Relaxed structures from a DFT study of a Si dangling bond (backed by two Ge and one Si) near the interface of HfO2/SiO2 on Si0.75Ge0.25(001) strained to Si

They can include metastable forms and reference structures, such as a clean host or a free molecule. Learned potentials proposed many of the starting structures, and made any amorphous part.

A reaction's end (ClGe22H4Hf33O130Si100, net moment 1 μB), relaxed in HSE06:
290
Lattice="10.8885 0 0 0 10.8885 0 1.0626 -0.3853 38.1647" pbc="T T T"
O 2.817 2.722 0.088
Si 3.985 3.851 0.222
Si 2.096 7.238 0.225
O 8.321 8.115 0.184
Si 9.47 9.265 0.219
Si 1.548 1.736 0.338
Si 4.111 9.504 0.31
Si 7.215 6.952 0.409
Si 7.513 1.848 0.494
Si 9.194 3.632 0.707
H 1.47 5.429 0.992
Si 0.282 8.16 1.5
Si 8.483 0.048 1.642
Ge 2.812 0.087 1.604
Si 5.658 2.806 1.624
Si 2.932 5.481 1.587
Ge 5.548 8.141 1.613
Ge 0.083 2.683 1.901
Ge 8.245 5.418 1.876
Si 4.313 1.377 2.977
Si 9.854 6.79 2.98
Si 1.507 9.529 3.009
Ge 6.999 9.569 2.966
Ge 1.599 4.112 3.138
Si 4.263 6.783 3.101
Si 9.723 1.228 3.239
Si 6.86 4.077 3.211
Si 5.614 0.006 4.386
Ge 8.416 8.146 4.358
Si 2.888 8.188 4.392
Ge 2.979 2.669 4.474
Si 8.32 2.69 4.465
Si 0.202 5.477 4.468
Si 0.237 10.807 4.526
Si 5.581 5.463 4.55
Si 6.96 1.335 5.781
Si 9.718 4.076 5.804
Si 1.557 6.832 5.783
Si 7.025 6.814 5.822
Si 4.274 9.527 5.785
Si 9.725 9.489 5.823
Si 1.572 1.323 5.86
Si 4.253 4.092 5.866
Si 2.955 0.002 7.203
Ge 8.343 -0.016 7.168
Ge 5.614 2.69 7.187
Si 11.085 2.716 7.184
Ge 2.884 5.47 7.207
Si 8.387 5.454 7.183
Ge 11.057 8.115 7.204
Si 5.651 8.177 7.176
Si 9.729 1.351 8.549
Si 4.278 1.345 8.613
Si 1.523 4.085 8.579
Ge 6.999 4.097 8.57
Si 4.314 6.804 8.566
Si 9.704 6.769 8.621
Ge 1.56 9.532 8.575
Si 6.993 9.514 8.583
Si 11.027 -0.021 9.928
Si 2.935 2.773 9.919
Si 5.679 0.006 9.953
Ge 8.356 2.678 9.976
Si 5.623 5.447 9.96
Si 11.077 5.424 9.973
Ge 2.959 8.149 9.983
Si 8.348 8.162 9.957
Si 1.541 1.374 11.145
Si 9.693 4.092 11.31
Si 1.55 6.782 11.344
Si 6.972 6.81 11.298
Si 4.365 9.543 11.308
Si 6.99 1.32 11.413
Si 4.298 4.094 11.369
Si 9.684 9.523 11.364
Ge 2.948 0.089 12.52
Ge 11.048 2.634 12.56
Si 2.97 5.515 12.715
Ge 8.32 5.458 12.703
Si 11.085 8.161 12.689
Si 8.327 -0.047 12.809
Si 5.648 2.711 12.771
Ge 5.675 8.171 12.761
Ge 1.557 4.052 13.891
Si 1.634 9.574 13.882
Si 4.278 1.31 14.086
Si 9.756 1.294 14.076
Si 9.731 6.831 14.082
Si 6.97 4.085 14.163
Si 4.229 6.892 14.195
Ge 7.026 9.5 14.358
Si 2.631 2.481 15.237
Si 10.903 5.19 15.229
Si 0.538 0.156 15.303
Si 8.695 2.95 15.317
Si 3.25 8.75 15.354
Si 5.045 10.394 15.402
Si 5.834 5.74 15.453
Si 8.244 7.812 15.633
O 1.558 1.356 15.736
O 9.798 4.082 15.783
O 7.057 6.729 15.89
H 0.775 5.796 16.341
O 3.053 3.282 16.582
O 8.155 2.185 16.656
O 11.187 10.228 16.709
H 5.282 -0.069 16.811
O 2.472 8.635 16.826
O 5.111 5.386 16.869
O 8.896 8.056 17.123
Si 1.275 9.348 17.68
Si 2.583 3.366 18.123
O 6.465 3.534 18.058
Si 7.852 2.706 18.155
O 1.063 3.967 18.234
O 10.036 5.9 18.164
Si 5.306 4.635 18.276
Si 9.788 7.487 18.361
O 11.219 8.236 18.375
O 9.218 3.462 18.636
O 2.667 1.891 18.746
O 3.818 4.203 18.788
Si 10.496 4.476 18.805
O 1.96 10.251 18.834
O 7.456 1.487 19.111
O 5.936 5.563 19.444
Si 2.054 0.742 19.68
O 9.012 7.735 19.788
O 11.438 1.248 20.042
O 6.655 10.065 20.125
Si 7.521 0.535 20.4
O 10.71 4.709 20.375
O 9.113 0.245 20.6
O 2.914 0.567 21.027
Si 6.37 5.182 20.958
Si 10.376 1.019 21.209
O 7.81 4.527 21.239
Si 9.189 7.979 21.383
Hf 5.987 8.79 21.451
O 5.264 4.158 21.588
O 6.365 6.654 21.656
O 7.059 1.202 21.786
O 3.235 5.758 21.823
O 10.349 8.938 21.769
O 10.02 2.403 22.049
Hf 9.698 4.452 21.983
O 4.142 8.225 22.031
O 9.308 6.565 22.226
O 7.842 8.551 22.194
O 2.841 3.145 22.325
Si 3.874 4.368 22.347
O 1.547 7.703 22.305
O 11.03 0.271 22.49
Si 3.006 7.188 22.524
O 5.401 10.256 22.727
Hf 3.128 1.032 22.934
O 11.266 4.8 23.3
Hf 0.69 9.233 23.285
O 2.585 9.954 23.439
Hf 7.567 6.63 23.479
Hf 6.568 0.845 23.675
O 4.884 1.938 23.725
O 1.573 1.816 23.872
O 3.829 4.599 24
O 6.458 5.005 23.972
Hf 10.426 1.539 24.104
O 8.843 4.862 24.099
O 8.395 1.982 24.152
O 3.34 7.21 24.196
O 5.87 7.606 24.195
Hf 1.832 3.827 24.326
Hf 4.435 9.191 24.277
O 11.454 7.826 24.813
Hf 10.417 6.031 24.877
O 8.722 7.441 24.927
O 10.63 10.608 24.886
O 6.211 10.153 25.042
Hf 5.031 5.915 25.137
O 3.703 0.333 25.213
Hf 7.489 3.606 25.164
O 10.995 3.063 25.408
O 1.367 5.482 25.605
O 6.566 1.674 25.679
Hf 4.529 2.189 25.858
O 2.705 3.004 26.041
O 5.576 4.006 26.079
Hf 2.147 7.314 26.162
O 3.699 8.774 26.176
O 6.694 6.262 26.467
O 3.747 6.025 26.658
O 8.6 9.769 26.668
O 9.778 5.996 26.751
Hf 6.818 -0.243 26.901
Hf 8.295 7.579 26.924
Hf 10.518 10.425 26.942
O 1.447 0.771 26.999
O 1.271 9.118 27.021
O 7.98 3.75 27.058
Hf 3.007 10.47 27.056
O 9.922 1.455 27.192
Hf 0.929 2.709 27.307
O 4.684 0.894 27.494
O 6.5 8.813 27.69
Hf 6.505 4.914 28.038
O 1.939 6.901 28.22
O 9.967 7.934 28.167
O 7.258 1.14 28.328
O 10.382 3.911 28.341
Hf 8.869 2.498 28.53
O 2.234 3.786 28.467
O 4.902 3.673 28.607
Hf 3.373 5.468 28.643
O 8.013 6.178 28.685
Hf 9.946 5.854 28.892
O 5.219 6.387 28.986
O 2.748 9.728 29.019
O 10.613 10.328 29.02
Hf 0.819 8.508 29.127
Hf 5.597 1.887 29.346
O 0.919 1.859 29.504
Hf 5.785 8.322 29.518
O 7.288 3.459 29.557
O 5.414 10.474 29.781
O 3.734 1.502 30.044
Hf 2.356 2.961 30.343
O 11.058 6.928 30.258
O 9.262 1.869 30.419
O 2.912 5.092 30.528
O 7.395 8.223 30.509
Hf 3.621 10.366 30.65
Hf 10.887 0.479 30.737
O 9.527 4.661 30.856
O 4.403 8.46 30.989
O 0.871 9.349 31.037
O 5.839 2.507 31.392
Hf 7.922 3.22 31.553
O 1.936 0.84 31.756
O 1.051 3.687 31.774
Si 10.567 4.488 32.066
Si 7.714 8.392 32.079
O 3.484 3.365 32.222
O 7.094 4.902 32.27
Hf 11.155 7.848 32.292
O 9.864 0.094 32.429
O 2.388 7.194 32.381
O 9.164 7.819 32.354
O 7.459 9.927 32.483
Hf 2.497 5.172 32.603
Si 4.814 2.589 32.663
O 7.778 1.678 32.777
O 11.222 5.785 32.757
O 3.232 9.823 32.789
O 6.492 7.572 32.867
O 4.252 1.103 33.023
Hf 4.075 7.934 33.04
Si 8.396 0.231 33.08
Si 2.75 0.443 33.129
O 9.743 3.527 33.126
O 4.731 5.93 33.074
Si 6.374 5.93 33.247
O 5.405 3.295 34.008
O 11.176 8.702 34.085
O 1.956 0.689 34.477
O 2.462 5.24 34.565
O 8.25 0.057 34.706
O 7.152 5.886 34.679
Si 9.963 3.389 34.789
O 3.449 7.673 34.898
O 11.473 2.773 35.077
O 9.6 4.887 35.252
O 8.771 2.501 35.38
O 9.286 7.435 35.423
O 3.451 2.499 35.478
Si 5.076 2.762 35.528
Si 10.771 8.128 35.527
Si 1.924 1.901 35.566
Si 8.498 6.034 35.592
Si 2.506 6.514 35.554
Si 7.792 1.241 35.702
O 6.178 1.549 35.662
O 1 7.019 35.884
O 5.398 3.749 36.787
O 10.793 9.191 36.788
O 3.015 6.007 37.008
O 1.807 1.255 37.051
O 7.956 5.901 37.119
O 8.137 0.826 37.215
H 5.911 9.77 37.362
Cl 11.368 4.322 37.478
O 4.028 8.131 37.853

A reaction's end (ClGe22H3Hf33O130Si100), relaxed in HSE06:
289
Lattice="10.8885 0 0 0 10.8885 0 1.0626 -0.3853 38.1647" pbc="T T T"
O 2.809 2.763 0.116
Si 4.022 3.849 0.237
O 8.315 8.118 0.168
Si 9.472 9.259 0.216
Si 1.559 1.748 0.34
Si 2.017 7.086 0.286
Si 4.077 9.424 0.324
Si 7.215 6.956 0.411
Si 7.527 1.838 0.484
Si 9.192 3.631 0.698
Si 0.241 8.126 1.508
Ge 2.809 0.072 1.577
Si 8.51 0.057 1.635
Si 5.674 2.776 1.617
Si 3.055 5.507 1.638
Ge 5.586 8.163 1.636
Ge 0.077 2.683 1.891
Ge 8.239 5.412 1.87
Si 4.295 1.379 2.958
Ge 1.565 4.211 3.027
Si 9.811 6.803 3.002
Si 1.507 9.509 2.988
Ge 7.013 9.611 2.971
Si 4.325 6.79 3.12
Si 9.736 1.233 3.244
Si 6.863 4.064 3.204
Si 5.604 0.031 4.383
Ge 2.941 2.74 4.383
Si 2.904 8.188 4.378
Ge 8.399 8.174 4.37
Si 8.328 2.693 4.463
Si 0.194 5.499 4.458
Si 0.252 10.803 4.515
Si 5.614 5.467 4.559
Si 6.957 1.35 5.778
Si 1.582 1.36 5.813
Si 4.239 4.101 5.832
Si 9.723 4.086 5.795
Si 1.559 6.846 5.771
Si 7.032 6.828 5.834
Si 4.275 9.539 5.777
Si 9.731 9.503 5.822
Si 2.958 0.035 7.174
Ge 8.343 -0.003 7.163
Si 0.2 2.723 7.169
Ge 5.601 2.706 7.169
Ge 2.885 5.479 7.191
Si 8.399 5.467 7.18
Ge 11.062 8.127 7.198
Si 5.647 8.189 7.175
Si 9.728 1.366 8.54
Si 4.279 1.359 8.603
Si 1.524 4.094 8.566
Ge 6.991 4.114 8.553
Si 4.308 6.816 8.558
Si 9.711 6.782 8.618
Si 6.994 9.525 8.578
Ge 1.562 9.561 8.553
Si 5.679 0.019 9.945
Si 11.026 -0.006 9.917
Si 2.935 2.785 9.91
Ge 8.35 2.694 9.961
Si 11.081 5.434 9.967
Si 5.621 5.462 9.951
Ge 2.955 8.171 9.967
Si 8.349 8.173 9.951
Si 1.54 1.387 11.136
Si 9.69 4.105 11.299
Si 1.551 6.798 11.333
Si 6.972 6.821 11.291
Si 4.364 9.555 11.299
Si 6.99 1.334 11.404
Si 4.298 4.106 11.361
Si 9.685 9.535 11.356
Ge 2.947 0.101 12.512
Ge 11.045 2.646 12.552
Si 2.97 5.53 12.704
Ge 8.319 5.469 12.696
Si 11.084 8.172 12.682
Si 8.326 -0.035 12.8
Si 5.647 2.724 12.763
Ge 5.674 8.182 12.754
Ge 1.555 4.066 13.88
Si 1.635 9.585 13.874
Si 4.277 1.323 14.078
Si 9.755 1.305 14.069
Si 9.73 6.843 14.076
Si 6.97 4.095 14.157
Si 4.229 6.903 14.189
Ge 7.025 9.512 14.351
Si 2.629 2.494 15.228
Si 10.901 5.201 15.222
Si 0.537 0.167 15.295
Si 8.694 2.959 15.313
Si 3.25 8.762 15.346
Si 5.833 5.75 15.448
Si 5.044 10.407 15.394
Si 8.243 7.823 15.628
O 1.556 1.368 15.726
O 9.797 4.092 15.777
O 7.055 6.741 15.883
H 0.772 5.804 16.335
O 3.049 3.292 16.575
O 8.156 2.193 16.652
O 11.188 10.24 16.702
H 5.281 -0.055 16.802
O 2.471 8.645 16.818
O 5.114 5.394 16.866
O 8.894 8.064 17.12
Si 1.274 9.358 17.672
Si 2.581 3.375 18.117
O 6.464 3.538 18.053
Si 7.852 2.712 18.152
O 1.062 3.975 18.231
O 10.036 5.908 18.162
Si 5.306 4.641 18.272
Si 9.787 7.495 18.357
O 11.217 8.246 18.368
O 9.217 3.47 18.632
O 2.664 1.899 18.741
O 3.818 4.21 18.782
Si 10.495 4.484 18.802
O 1.959 10.259 18.827
O 7.457 1.494 19.111
O 5.937 5.566 19.442
Si 2.054 0.749 19.675
O 9.013 7.742 19.786
O 11.438 1.254 20.041
O 6.655 10.07 20.124
Si 7.522 0.54 20.399
O 10.708 4.714 20.373
O 9.114 0.248 20.598
O 2.916 0.572 21.021
Si 6.371 5.185 20.957
Si 10.377 1.022 21.208
O 7.81 4.53 21.238
Si 9.189 7.981 21.381
Hf 5.987 8.793 21.449
O 5.264 4.161 21.586
O 6.365 6.657 21.655
O 7.059 1.204 21.787
O 3.235 5.76 21.822
O 10.348 8.94 21.77
O 10.021 2.405 22.049
Hf 9.699 4.455 21.981
O 4.143 8.227 22.03
O 9.307 6.568 22.224
O 7.841 8.553 22.193
O 2.842 3.147 22.323
Si 3.874 4.37 22.346
O 1.548 7.706 22.304
O 11.03 0.273 22.489
Si 3.007 7.19 22.524
O 5.402 10.258 22.728
Hf 3.129 1.034 22.93
O 11.266 4.801 23.3
Hf 0.691 9.235 23.285
O 2.587 9.958 23.438
Hf 7.566 6.631 23.478
Hf 6.569 0.845 23.676
O 4.883 1.937 23.726
O 1.575 1.817 23.871
O 3.829 4.601 24
O 6.459 5.006 23.974
Hf 10.427 1.54 24.103
O 8.844 4.862 24.098
O 8.396 1.982 24.154
O 3.34 7.212 24.196
O 5.87 7.606 24.196
Hf 1.833 3.827 24.326
Hf 4.435 9.193 24.279
O 11.454 7.827 24.814
Hf 10.417 6.032 24.877
O 8.721 7.44 24.929
O 10.632 10.609 24.887
O 6.213 10.152 25.042
Hf 5.031 5.915 25.139
O 3.706 0.329 25.218
Hf 7.489 3.606 25.165
O 10.996 3.061 25.409
O 1.367 5.482 25.605
O 6.566 1.673 25.679
Hf 4.529 2.186 25.86
O 2.705 3.004 26.041
O 5.576 4.005 26.08
Hf 2.147 7.313 26.162
O 3.7 8.771 26.178
O 6.693 6.261 26.471
O 3.746 6.023 26.658
O 8.602 9.766 26.67
O 9.779 5.994 26.752
Hf 6.82 -0.246 26.903
Hf 8.295 7.576 26.927
Hf 10.521 10.424 26.942
O 1.45 0.769 27.004
O 1.273 9.116 27.024
O 7.98 3.748 27.059
Hf 3.011 10.466 27.062
O 9.924 1.452 27.195
Hf 0.93 2.706 27.308
O 4.686 0.892 27.498
O 6.5 8.813 27.698
Hf 6.505 4.911 28.041
O 1.937 6.897 28.219
O 9.968 7.93 28.17
O 7.258 1.136 28.331
O 10.383 3.908 28.342
Hf 8.869 2.496 28.532
O 2.236 3.781 28.469
O 4.903 3.669 28.611
Hf 3.372 5.465 28.643
O 8.015 6.172 28.687
Hf 9.948 5.852 28.894
O 5.217 6.385 28.988
O 2.755 9.719 29.025
O 10.615 10.325 29.022
Hf 0.821 8.505 29.129
Hf 5.596 1.882 29.349
O 0.921 1.856 29.509
Hf 5.778 8.32 29.527
O 7.289 3.456 29.559
O 5.411 10.47 29.789
O 3.733 1.498 30.05
Hf 2.358 2.959 30.346
O 11.059 6.926 30.26
O 9.264 1.866 30.421
O 2.909 5.092 30.528
O 7.388 8.21 30.515
Hf 10.889 0.476 30.739
Hf 3.619 10.359 30.661
O 9.529 4.657 30.862
O 4.406 8.459 31.011
O 0.878 9.346 31.039
O 5.841 2.503 31.395
Hf 7.923 3.22 31.554
O 1.94 0.833 31.762
O 1.053 3.683 31.78
Si 10.569 4.485 32.072
Si 7.712 8.388 32.083
O 3.489 3.365 32.223
O 7.092 4.902 32.267
Hf 11.155 7.847 32.295
O 9.865 0.088 32.429
O 2.39 7.196 32.4
O 9.164 7.82 32.355
O 7.459 9.927 32.477
Hf 2.5 5.171 32.605
Si 4.818 2.587 32.667
O 7.783 1.677 32.778
O 11.224 5.785 32.758
O 3.232 9.82 32.812
O 6.495 7.571 32.882
O 4.254 1.102 33.027
Si 8.397 0.227 33.078
Si 2.752 0.444 33.138
O 9.744 3.531 33.137
O 4.731 5.928 33.08
Hf 4.071 7.931 33.069
Si 6.375 5.927 33.25
O 5.41 3.294 34.012
O 11.174 8.702 34.087
O 1.957 0.699 34.482
O 2.453 5.222 34.565
O 8.25 0.05 34.702
O 7.155 5.873 34.681
Si 9.964 3.387 34.799
O 3.458 7.638 34.935
O 11.474 2.778 35.093
O 9.6 4.88 35.28
O 8.774 2.491 35.384
O 9.284 7.431 35.422
O 3.459 2.503 35.486
Si 5.084 2.762 35.534
Si 10.769 8.124 35.528
Si 1.93 1.909 35.572
Si 8.495 6.03 35.599
Si 2.493 6.482 35.572
Si 7.793 1.231 35.701
O 6.18 1.543 35.663
O 11.881 7.01 35.882
O 5.415 3.743 36.795
O 10.799 9.188 36.786
O 2.955 5.929 37.026
O 1.82 1.261 37.055
O 7.942 5.907 37.123
O 8.138 0.807 37.212
H 5.801 9.621 37.292
Cl 11.41 4.325 37.509
O 4.006 7.969 38.015
